Relaxed structures: Pm-3m Pd3Sn(110) on Pnma NiSi(001)

3 cells of Pd3Sn(110) on 4 of NiSi(001), with [1-11] along [010]; the film is strained by +4.5% and −3.8% in the plane and +0.2% along its normal. The learned potential PET-MAD placed the film on the substrate, for up to three pairs of terminations. DFT then relaxed up to 6 Å on each side of the interface, with the rest of the substrate held and the rest of the film rigid, and the same atoms of each slab alone.

The interface (40 Ni, 45 Pd, 40 Si and 15 Sn atoms), relaxed in r2SCAN+rVV10:
140
Lattice="6.657 0 0 0 10.218 0 0 0 40.32" pbc="T T F"
Si 2.498 0.936 6.887
Si 5.826 0.936 6.887
Si 2.498 6.045 6.887
Si 5.826 6.045 6.887
Ni 0.832 2.421 7.304
Ni 4.16 2.421 7.304
Ni 0.832 7.53 7.304
Ni 4.16 7.53 7.304
Ni 0.833 5.022 7.966
Ni 4.161 5.022 7.966
Ni 0.833 10.131 7.966
Ni 4.161 10.131 7.966
Si 2.496 3.463 8.441
Si 5.825 3.463 8.441
Si 2.496 8.572 8.441
Si 5.825 8.572 8.441
Si 0.832 1.612 9.459
Si 4.161 1.612 9.459
Si 0.832 6.721 9.459
Si 4.161 6.721 9.459
Ni 2.496 0.024 10.014
Ni 5.825 0.024 10.014
Ni 2.496 5.133 10.014
Ni 5.825 5.133 10.014
Ni 2.496 2.599 10.674
Ni 5.825 2.599 10.674
Ni 2.496 7.708 10.674
Ni 5.825 7.708 10.674
Si 0.833 4.193 11.271
Si 4.161 4.193 11.271
Si 0.833 9.302 11.271
Si 4.161 9.302 11.271
Si 2.496 0.914 12.186
Si 5.825 0.914 12.186
Si 2.496 6.023 12.186
Si 5.825 6.023 12.186
Ni 0.832 2.513 12.774
Ni 4.161 2.513 12.774
Ni 0.832 7.622 12.774
Ni 4.161 7.622 12.774
Ni 0.832 5.068 13.457
Ni 4.161 5.068 13.457
Ni 0.832 10.177 13.457
Ni 4.161 10.177 13.457
Si 2.496 3.469 14.045
Si 5.825 3.469 14.045
Si 2.496 8.578 14.045
Si 5.825 8.578 14.045
Si 0.842 1.644 14.971
Si 4.152 1.621 15.001
Si 0.817 6.748 14.97
Si 4.169 6.734 14.995
Ni 2.462 5.132 15.547
Ni 2.463 0.042 15.569
Ni 5.871 0.022 15.564
Ni 5.847 5.144 15.581
Ni 5.837 2.597 16.21
Ni 2.48 7.706 16.206
Ni 2.485 2.587 16.259
Ni 5.838 7.69 16.265
Si 4.171 4.17 16.809
Si 4.141 9.277 16.779
Si 0.808 4.182 16.919
Si 0.87 9.294 16.931
Si 5.887 0.878 17.739
Si 2.469 5.999 17.711
Si 2.451 1.057 17.932
Si 5.859 6.095 17.884
Ni 3.982 7.633 18.345
Ni 4.39 2.516 18.361
Ni 1.045 7.643 18.437
Ni 0.554 2.567 18.472
Ni 4.195 10.152 18.822
Ni 4.039 4.992 18.891
Ni 0.953 5.052 19.041
Ni 0.826 10.171 19.076
Si 2.534 3.364 19.346
Si 5.775 8.548 19.359
Si 2.709 8.836 19.894
Si 5.586 3.667 19.968
Pd 5.688 6.189 20.331
Pd 2.892 1.279 20.555
Pd 2.878 6.553 20.681
Pd 5.372 0.04 21.037
Pd 0.942 3.247 21.076
Pd 0.728 8.296 21.056
Pd 5.07 2.599 22.043
Pd 3.03 9.267 22.252
Sn 0.815 0.805 22.364
Sn 3.032 4.321 22.371
Pd 0.779 5.838 22.388
Sn 5.142 7.632 22.491
Pd 2.989 1.724 23.604
Pd 5.187 5.048 23.72
Pd 2.974 6.78 23.728
Pd 0.667 3.296 23.771
Pd 0.779 8.48 23.769
Pd 5.189 10.209 23.772
Pd 0.786 0.787 25.139
Pd 2.955 4.185 25.128
Sn 5.173 2.476 25.16
Sn 0.76 5.894 25.167
Pd 5.207 7.596 25.184
Sn 2.983 9.337 25.172
Pd 2.977 1.638 26.546
Pd 0.758 3.341 26.546
Pd 5.196 5.044 26.546
Pd 2.977 6.747 26.546
Pd 0.758 8.45 26.546
Pd 5.196 10.153 26.546
Sn 0.758 0.787 27.96
Pd 5.196 2.49 27.96
Sn 2.977 4.193 27.96
Pd 0.758 5.896 27.96
Sn 5.196 7.599 27.96
Pd 2.977 9.302 27.96
Pd 2.979 1.637 29.372
Pd 0.759 3.339 29.373
Pd 5.198 5.043 29.372
Pd 2.978 6.745 29.373
Pd 0.76 8.449 29.372
Pd 5.197 10.151 29.373
Sn 5.197 2.486 30.749
Sn 0.759 5.892 30.749
Sn 2.978 9.298 30.749
Pd 0.76 0.787 30.751
Pd 2.979 4.193 30.751
Pd 5.198 7.599 30.751
Pd 2.964 1.643 32.212
Pd 0.773 3.331 32.21
Pd 5.183 5.049 32.212
Pd 2.992 6.737 32.21
Pd 0.745 8.455 32.212
Pd 5.211 10.143 32.21
Sn 0.756 0.784 33.499
Pd 5.197 2.488 33.461
Sn 2.975 4.19 33.499
Pd 0.758 5.894 33.461
Sn 5.194 7.596 33.499
Pd 2.978 9.3 33.461

The strained slab of Pm-3m Pd3Sn(110) alone (45 Pd and 15 Sn atoms), relaxed in r2SCAN+rVV10:
60
Lattice="6.657 0 0 0 10.218 0 0 0 25.6" pbc="T T F"
Pd 2.958 1.601 6.593
Pd 0.768 3.365 6.597
Pd 5.177 5.008 6.594
Pd 2.988 6.772 6.596
Pd 0.739 8.414 6.594
Pd 5.208 10.179 6.596
Sn 0.752 0.785 7.796
Sn 2.97 4.191 7.795
Sn 5.19 7.597 7.796
Pd 5.187 2.489 7.889
Pd 0.752 5.893 7.887
Pd 2.971 9.299 7.887
Pd 2.967 1.647 9.287
Pd 0.743 3.34 9.291
Pd 5.188 5.056 9.288
Pd 2.963 6.748 9.291
Pd 0.749 8.46 9.288
Pd 5.182 10.154 9.29
Pd 0.748 0.79 10.656
Sn 5.185 2.493 10.67
Pd 2.967 4.196 10.653
Sn 0.747 5.899 10.67
Pd 5.186 7.604 10.655
Sn 2.966 9.305 10.669
Pd 2.965 1.644 12.065
Pd 0.746 3.347 12.065
Pd 5.184 5.05 12.065
Pd 2.965 6.753 12.065
Pd 0.746 8.456 12.065
Pd 5.184 10.159 12.065
Sn 0.746 0.792 13.479
Pd 5.184 2.495 13.479
Sn 2.965 4.198 13.479
Pd 0.746 5.901 13.479
Sn 5.184 7.604 13.479
Pd 2.965 9.307 13.479
Pd 2.968 1.642 14.892
Pd 0.747 3.345 14.892
Pd 5.187 5.048 14.892
Pd 2.966 6.751 14.892
Pd 0.749 8.454 14.892
Pd 5.185 10.157 14.892
Pd 0.748 0.792 16.27
Sn 5.185 2.491 16.268
Pd 2.967 4.198 16.27
Sn 0.747 5.897 16.268
Pd 5.186 7.604 16.27
Sn 2.966 9.303 16.268
Pd 2.952 1.649 17.731
Pd 0.761 3.336 17.729
Pd 5.171 5.055 17.731
Pd 2.98 6.742 17.729
Pd 0.733 8.461 17.731
Pd 5.199 10.148 17.729
Sn 0.745 0.789 19.018
Pd 5.185 2.493 18.98
Sn 2.964 4.195 19.018
Pd 0.747 5.899 18.98
Sn 5.183 7.601 19.018
Pd 2.966 9.305 18.98

The interface (40 Ni, 45 Pd, 40 Si and 15 Sn atoms), relaxed in r2SCAN+rVV10:
140
Lattice="6.657 0 0 0 10.218 0 0 0 40.96" pbc="T T F"
Si 2.498 0.936 6.774
Si 5.826 0.936 6.774
Si 2.498 6.045 6.774
Si 5.826 6.045 6.774
Ni 0.832 2.421 7.191
Ni 4.16 2.421 7.191
Ni 0.832 7.53 7.191
Ni 4.16 7.53 7.191
Ni 0.833 5.022 7.853
Ni 4.161 5.022 7.853
Ni 0.833 10.131 7.853
Ni 4.161 10.131 7.853
Si 2.496 3.463 8.328
Si 5.825 3.463 8.328
Si 2.496 8.572 8.328
Si 5.825 8.572 8.328
Si 0.832 1.612 9.345
Si 4.161 1.612 9.345
Si 0.832 6.721 9.345
Si 4.161 6.721 9.345
Ni 2.496 0.024 9.9
Ni 5.825 0.024 9.9
Ni 2.496 5.133 9.9
Ni 5.825 5.133 9.9
Ni 2.496 2.599 10.561
Ni 5.825 2.599 10.561
Ni 2.496 7.708 10.561
Ni 5.825 7.708 10.561
Si 0.833 4.193 11.158
Si 4.161 4.193 11.158
Si 0.833 9.302 11.158
Si 4.161 9.302 11.158
Si 2.496 0.914 12.072
Si 5.825 0.914 12.072
Si 2.496 6.023 12.072
Si 5.825 6.023 12.072
Ni 0.832 2.513 12.661
Ni 4.161 2.513 12.661
Ni 0.832 7.622 12.661
Ni 4.161 7.622 12.661
Ni 0.832 5.068 13.344
Ni 4.161 5.068 13.344
Ni 0.832 10.177 13.344
Ni 4.161 10.177 13.344
Si 2.496 3.469 13.932
Si 5.825 3.469 13.932
Si 2.496 8.578 13.932
Si 5.825 8.578 13.932
Si 0.829 1.623 14.885
Si 4.16 1.637 14.856
Si 0.818 6.737 14.872
Si 4.179 6.75 14.864
Ni 5.794 0.044 15.447
Ni 2.513 5.164 15.405
Ni 2.517 0.015 15.488
Ni 5.808 5.129 15.478
Ni 2.511 2.55 16.099
Ni 5.806 2.632 16.133
Ni 2.505 7.721 16.082
Ni 5.826 7.664 16.148
Si 0.879 4.172 16.675
Si 4.118 4.194 16.749
Si 0.799 9.317 16.711
Si 4.182 9.251 16.794
Si 2.495 6.055 17.591
Si 5.772 1.077 17.715
Si 2.511 0.795 17.764
Si 5.786 6.093 17.866
Ni 0.914 7.627 18.131
Ni 1.045 2.501 18.2
Ni 3.933 2.523 18.262
Ni 4.021 7.621 18.375
Ni 0.955 4.989 18.811
Ni 0.588 10.113 18.829
Si 5.875 3.549 18.933
Ni 3.988 5.048 18.877
Ni 4.389 10.04 18.935
Si 2.381 8.905 19.517
Si 5.876 8.328 19.668
Si 2.362 3.524 19.831
Pd 2.514 1.089 20.323
Pd 1.054 6.85 20.535
Pd 4.572 3.352 20.785
Pd 4.942 6.553 21.002
Pd 0.579 9.418 21.432
Sn 4.977 0.757 21.493
Sn 0.138 4.61 21.769
Sn 2.906 7.917 22.067
Pd 2.267 3.103 22.157
Pd 2.762 0.246 23.069
Pd 0.293 1.591 23.051
Pd 2.939 5.508 23.112
Pd 5.102 8.761 23.17
Pd 0.5 6.93 23.251
Pd 4.918 3.492 23.385
Pd 0.672 4.293 24.457
Sn 0.603 9.539 24.602
Pd 4.924 0.945 24.675
Sn 2.783 2.614 24.75
Sn 5.038 6.045 24.656
Pd 2.798 7.87 24.682
Pd 2.761 0.104 26.045
Pd 0.544 1.813 25.974
Pd 2.792 5.217 25.975
Pd 0.587 6.909 26.035
Pd 5.051 8.631 26.016
Pd 5.068 3.562 26.078
Sn 5.003 0.989 27.435
Pd 2.784 2.692 27.435
Sn 0.565 4.395 27.435
Pd 5.003 6.098 27.435
Sn 2.784 7.801 27.435
Pd 0.565 9.504 27.435
Pd 2.784 0.138 28.849
Pd 0.565 1.841 28.849
Pd 5.003 3.544 28.849
Pd 2.784 5.247 28.849
Pd 0.565 6.95 28.849
Pd 5.003 8.653 28.849
Sn 2.766 2.695 30.235
Sn 4.985 6.101 30.235
Sn 0.547 9.507 30.235
Pd 5.013 0.986 30.263
Pd 0.576 4.392 30.263
Pd 2.795 7.798 30.263
Pd 2.739 0.189 31.578
Pd 4.957 3.595 31.578
Pd 0.519 7 31.578
Pd 0.502 1.895 31.731
Pd 2.721 5.301 31.731
Pd 4.94 8.707 31.731
Pd 2.772 2.684 32.963
Pd 4.991 6.09 32.963
Pd 0.553 9.496 32.963
Sn 5.059 0.968 33.098
Sn 0.621 4.373 33.098
Sn 2.84 7.779 33.098
Pd 2.915 0.001 34.247
Pd 5.134 3.407 34.247
Pd 0.696 6.813 34.247

The strained slab of Pm-3m Pd3Sn(110) alone (45 Pd and 15 Sn atoms), relaxed in r2SCAN+rVV10:
60
Lattice="6.657 0 0 0 10.218 0 0 0 26.88" pbc="T T F"
Pd 2.889 0.082 6.694
Pd 5.108 3.487 6.694
Pd 0.671 6.892 6.694
Sn 5.067 1.005 7.799
Sn 0.629 4.411 7.799
Sn 2.849 7.818 7.799
Pd 2.768 2.69 7.872
Pd 4.987 6.096 7.872
Pd 0.549 9.502 7.872
Pd 0.516 1.899 9.133
Pd 2.735 5.305 9.133
Pd 4.954 8.711 9.133
Pd 2.728 0.18 9.32
Pd 4.947 3.587 9.32
Pd 0.509 6.992 9.32
Pd 5.013 0.978 10.61
Sn 2.768 2.69 10.643
Pd 0.575 4.384 10.609
Sn 4.987 6.096 10.643
Pd 2.794 7.79 10.609
Sn 0.549 9.502 10.643
Pd 0.575 1.814 12.008
Pd 2.794 5.22 12.008
Pd 5.013 8.626 12.008
Pd 2.804 0.123 12.059
Pd 5.023 3.529 12.059
Pd 0.585 6.935 12.059
Sn 4.997 0.993 13.432
Pd 2.778 2.696 13.432
Sn 0.559 4.399 13.432
Pd 4.997 6.102 13.432
Sn 2.778 7.805 13.432
Pd 0.559 9.508 13.432
Pd 2.778 0.142 14.847
Pd 0.559 1.845 14.847
Pd 4.997 3.548 14.847
Pd 2.778 5.251 14.847
Pd 0.559 6.954 14.847
Pd 4.997 8.657 14.847
Sn 2.76 2.699 16.232
Sn 4.979 6.105 16.232
Sn 0.541 9.511 16.232
Pd 5.008 0.99 16.26
Pd 0.57 4.396 16.26
Pd 2.788 7.802 16.26
Pd 2.732 0.193 17.575
Pd 4.952 3.599 17.575
Pd 0.513 7.005 17.575
Pd 0.496 1.899 17.729
Pd 2.715 5.305 17.729
Pd 4.934 8.711 17.729
Pd 2.766 2.688 18.96
Pd 4.985 6.094 18.96
Pd 0.547 9.5 18.96
Sn 5.053 0.972 19.095
Sn 0.615 4.378 19.095
Sn 2.834 7.784 19.095
Pd 2.909 0.005 20.244
Pd 5.128 3.411 20.244
Pd 0.69 6.817 20.244

The interface (40 Ni, 45 Pd, 40 Si and 15 Sn atoms), relaxed in r2SCAN+rVV10:
140
Lattice="6.657 0 0 0 10.218 0 0 0 40.32" pbc="T T F"
Si 2.498 0.936 6.834
Si 5.826 0.936 6.834
Si 2.498 6.045 6.834
Si 5.826 6.045 6.834
Ni 0.832 2.421 7.251
Ni 4.16 2.421 7.251
Ni 0.832 7.53 7.251
Ni 4.16 7.53 7.251
Ni 0.833 5.022 7.913
Ni 4.161 5.022 7.913
Ni 0.833 10.131 7.913
Ni 4.161 10.131 7.913
Si 2.496 3.463 8.389
Si 5.825 3.463 8.389
Si 2.496 8.572 8.389
Si 5.825 8.572 8.389
Si 0.832 1.612 9.406
Si 4.161 1.612 9.406
Si 0.832 6.721 9.406
Si 4.161 6.721 9.406
Ni 2.496 0.024 9.961
Ni 5.825 0.024 9.961
Ni 2.496 5.133 9.961
Ni 5.825 5.133 9.961
Ni 2.496 2.599 10.621
Ni 5.825 2.599 10.621
Ni 2.496 7.708 10.621
Ni 5.825 7.708 10.621
Si 0.833 4.193 11.218
Si 4.161 4.193 11.218
Si 0.833 9.302 11.218
Si 4.161 9.302 11.218
Si 2.496 0.914 12.133
Si 5.825 0.914 12.133
Si 2.496 6.023 12.133
Si 5.825 6.023 12.133
Ni 0.832 2.513 12.722
Ni 4.161 2.513 12.722
Ni 0.832 7.622 12.722
Ni 4.161 7.622 12.722
Ni 0.832 5.068 13.404
Ni 4.161 5.068 13.404
Ni 0.832 10.177 13.404
Ni 4.161 10.177 13.404
Si 2.496 3.469 13.992
Si 5.825 3.469 13.992
Si 2.496 8.578 13.992
Si 5.825 8.578 13.992
Si 0.825 1.643 14.927
Si 4.152 1.621 14.925
Si 4.186 6.72 14.946
Si 0.821 6.758 14.909
Ni 2.479 0.027 15.534
Ni 5.852 0.038 15.532
Ni 2.446 5.14 15.476
Ni 5.896 5.126 15.581
Ni 2.497 7.708 16.129
Ni 2.492 2.547 16.181
Ni 5.793 2.617 16.159
Ni 5.842 7.676 16.228
Si 4.13 4.184 16.73
Si 0.835 9.305 16.833
Si 4.164 9.268 16.754
Si 0.888 4.084 16.899
Si 2.468 5.955 17.601
Si 2.524 0.804 17.817
Si 5.913 1.151 17.844
Si 5.93 6.037 17.86
Ni 4.024 2.507 18.245
Ni 1.105 7.609 18.283
Ni 3.847 7.623 18.326
Ni 1.182 2.508 18.573
Ni 4.089 5.091 18.857
Ni 4.382 10.08 18.867
Si 5.844 3.605 19.049
Ni 0.686 10.1 19.001
Ni 1.044 5.013 19.088
Si 5.802 8.271 19.078
Si 2.539 8.926 19.796
Si 2.93 3.474 20.023
Pd 2.725 1.059 20.591
Sn 2.969 6.263 20.943
Pd 0.595 7.984 20.892
Sn 0.503 2.581 21.22
Pd 5.047 4.337 21.168
Sn 5.113 9.745 21.302
Pd 0.745 5.353 22.161
Pd 2.857 8.712 22.298
Pd 2.742 3.461 22.417
Pd 5.117 7.024 22.423
Pd 0.706 0.224 22.5
Pd 4.938 1.842 22.534
Pd 2.868 6.129 23.767
Sn 0.633 7.794 23.838
Pd 0.543 2.774 23.923
Sn 5.058 4.511 23.914
Pd 5.052 9.517 23.927
Sn 2.82 1.012 23.96
Pd 2.825 3.596 25.247
Pd 0.634 5.326 25.194
Pd 2.799 8.664 25.228
Pd 0.602 0.167 25.296
Pd 5.038 1.887 25.317
Pd 5.036 6.992 25.284
Pd 2.829 1.023 26.681
Sn 0.61 2.726 26.681
Pd 5.048 4.429 26.681
Sn 2.829 6.132 26.681
Pd 0.61 7.835 26.681
Sn 5.048 9.538 26.681
Pd 0.61 0.171 28.096
Pd 5.048 1.874 28.096
Pd 2.829 3.577 28.096
Pd 0.61 5.28 28.096
Pd 5.048 6.983 28.096
Pd 2.829 8.686 28.096
Sn 2.83 1.018 29.495
Pd 0.612 2.724 29.504
Sn 5.049 4.424 29.495
Pd 2.831 6.13 29.504
Sn 0.611 7.83 29.495
Pd 5.05 9.536 29.504
Pd 0.607 0.176 30.865
Pd 5.053 1.869 30.862
Pd 2.826 3.582 30.865
Pd 0.615 5.275 30.862
Pd 5.045 6.988 30.865
Pd 2.834 8.681 30.862
Pd 2.832 1.016 32.252
Pd 5.051 4.422 32.252
Pd 0.613 7.828 32.252
Sn 0.615 2.718 32.393
Sn 2.834 6.124 32.393
Sn 5.053 9.53 32.393
Pd 0.607 0.143 33.578
Pd 5.066 1.881 33.574
Pd 2.826 3.549 33.578
Pd 0.628 5.287 33.574
Pd 5.045 6.955 33.578
Pd 2.847 8.693 33.574

The strained slab of Pm-3m Pd3Sn(110) alone (45 Pd and 15 Sn atoms), relaxed in r2SCAN+rVV10:
60
Lattice="6.657 0 0 0 10.218 0 0 0 25.6" pbc="T T F"
Pd 2.829 1.023 6.594
Sn 0.61 2.726 6.604
Pd 5.048 4.429 6.594
Sn 2.829 6.132 6.604
Pd 0.61 7.835 6.594
Sn 5.048 9.538 6.604
Pd 0.602 0.172 7.865
Pd 5.056 1.874 7.864
Pd 2.821 3.578 7.865
Pd 0.618 5.28 7.864
Pd 5.04 6.984 7.865
Pd 2.837 8.686 7.864
Sn 2.828 1.024 9.331
Pd 0.61 2.727 9.33
Sn 5.047 4.429 9.331
Pd 2.829 6.133 9.33
Sn 0.609 7.835 9.331
Pd 5.048 9.539 9.33
Pd 0.609 0.168 10.711
Pd 5.047 1.882 10.711
Pd 2.828 3.574 10.711
Pd 0.609 5.288 10.711
Pd 5.047 6.98 10.711
Pd 2.828 8.694 10.711
Pd 2.828 1.025 12.122
Sn 0.609 2.728 12.122
Pd 5.047 4.431 12.122
Sn 2.828 6.134 12.122
Pd 0.609 7.837 12.122
Sn 5.047 9.54 12.122
Pd 0.609 0.174 13.536
Pd 5.047 1.877 13.536
Pd 2.828 3.58 13.536
Pd 0.609 5.283 13.536
Pd 5.047 6.986 13.536
Pd 2.828 8.689 13.536
Sn 2.829 1.021 14.935
Pd 0.61 2.727 14.944
Sn 5.048 4.427 14.935
Pd 2.829 6.133 14.944
Sn 0.61 7.833 14.935
Pd 5.048 9.539 14.944
Pd 0.606 0.178 16.306
Pd 5.052 1.871 16.303
Pd 2.825 3.584 16.306
Pd 0.614 5.277 16.303
Pd 5.044 6.99 16.306
Pd 2.833 8.683 16.303
Pd 2.831 1.019 17.693
Pd 5.05 4.425 17.693
Pd 0.612 7.831 17.693
Sn 0.614 2.721 17.834
Sn 2.833 6.127 17.834
Sn 5.052 9.533 17.834
Pd 0.606 0.145 19.018
Pd 5.065 1.884 19.014
Pd 2.825 3.551 19.018
Pd 0.627 5.29 19.014
Pd 5.044 6.957 19.018
Pd 2.846 8.696 19.014
